Relaxed crystal structures

Ge2Te3 (P-31c), relaxed in r2SCAN:
{"group": "P-31c", "cell": {"a": 7.147, "c": 16.337}, "sites": [["Ge", "4e", 0, 0, 0.1747], ["Ge", "4f", "1/3", "2/3", 0.1751], ["Te", "12i", 0.3376, 0.334, 0.1139]]}
